Relaxed surfaces of Sr3Ru2O7 (Ccce)

Miller indices refer to the conventional cell with roughly a = 5.5 Å, b = 20.7 Å, c = 5.5 Å. A slab's termination, or an adsorbate's site, needn't be the most stable one. Unless it was free, the lattice is the bulk crystal's, which may come from another functional.

A (010) slab (14 O, 4 Ru and 6 Sr atoms, net moment 8 μB), relaxed in r2SCAN:
24
Lattice="5.5312 0 0 0 5.5318 0 0 0 23.4061" pbc="T T F"
O 0 1.383 7.702
O 2.766 4.149 7.702
Sr 2.766 1.383 7.891
Sr 0 4.149 7.891
O 3.914 0.234 9.707
Ru 0 1.383 9.691
O 1.617 2.532 9.707
O 4.383 3 9.707
Ru 2.766 4.149 9.691
O 1.149 5.298 9.707
O 0 1.383 11.703
Sr 2.766 1.383 11.703
Sr 0 4.149 11.703
O 2.766 4.149 11.703
O 1.617 0.234 13.699
Ru 0 1.383 13.715
O 3.914 2.532 13.699
O 1.149 3 13.699
Ru 2.766 4.149 13.715
O 4.383 5.298 13.699
Sr 2.766 1.383 15.515
Sr 0 4.149 15.515
O 0 1.383 15.705
O 2.766 4.149 15.705
